Relaxed surfaces of Ni3InSnSe2 (R-3m)

Miller indices refer to the conventional cell with roughly a = 5.4 Å, c = 13.9 Å. A slab's termination, or an adsorbate's site, needn't be the most stable one. Unless it was free, the lattice is the bulk crystal's, which may come from another functional.

A (0001) slab (6 In, 18 Ni, 12 Se and 6 Sn atoms), relaxed in PBEsol:
42
Lattice="5.3683 0 0 0 9.2981 0 0 0 28.2704" pbc="T T F"
In 0 0.017 7.047
Se 0 3.158 7.802
Se 2.684 7.687 7.775
Ni 0 1.57 9.495
Sn 2.684 1.565 9.514
Sn 0 6.185 9.51
Ni 1.369 8.512 9.506
Ni 4 8.512 9.506
Ni 1.298 3.846 9.574
Ni 4.07 3.846 9.574
Ni 2.684 6.255 9.581
Se 0 0.002 11.128
Se 2.684 4.646 11.156
In 0 3.098 11.836
In 2.684 7.753 11.826
Se 2.684 1.547 12.456
Se 0 6.201 12.462
Sn 0 0 14.135
Ni 2.684 0 14.135
Ni 1.343 2.32 14.133
Ni 4.026 2.32 14.133
Ni 0 4.649 14.135
Sn 2.684 4.649 14.135
Ni 1.343 6.978 14.138
Ni 4.026 6.978 14.138
Se 0 3.097 15.808
Se 2.684 7.751 15.814
In 2.684 1.545 16.445
In 0 6.2 16.434
Se 2.684 4.652 17.115
Se 0 9.297 17.142
Ni 2.684 3.043 18.689
Ni 1.298 5.452 18.697
Ni 4.07 5.452 18.697
Ni 1.369 0.786 18.764
Ni 4 0.786 18.764
Sn 0 3.113 18.76
Ni 0 7.728 18.775
Sn 2.684 7.733 18.756
Se 2.684 1.611 20.495
Se 0 6.14 20.468
In 0 9.281 21.224

A (0001) slab (3 In, 9 Ni, 6 Se and 3 Sn atoms), relaxed in PBEsol with the first 7 atoms held:
21
Lattice="5.3683 0 0 -2.6841 4.6491 0 0 0 27.6204" pbc="T T F"
In 0 3.099 11.813
Se 2.684 1.55 12.464
Sn 0 0 14.135
Ni 2.684 0 14.135
Ni -1.342 2.325 14.135
Ni 1.342 2.325 14.135
Se 0 3.099 15.807
In 0 0 7.069
Se 0 3.099 7.733
Ni 0 1.584 9.513
Ni -1.312 3.857 9.513
Ni 1.312 3.857 9.513
Sn 2.684 1.55 9.555
Se 0 0 11.123
In 2.684 1.55 16.433
Se 0 0 17.108
Ni 1.383 0.799 18.701
Ni 3.985 0.799 18.701
Ni 2.684 3.052 18.701
Sn 0 3.099 18.813
Se 2.684 1.55 20.434
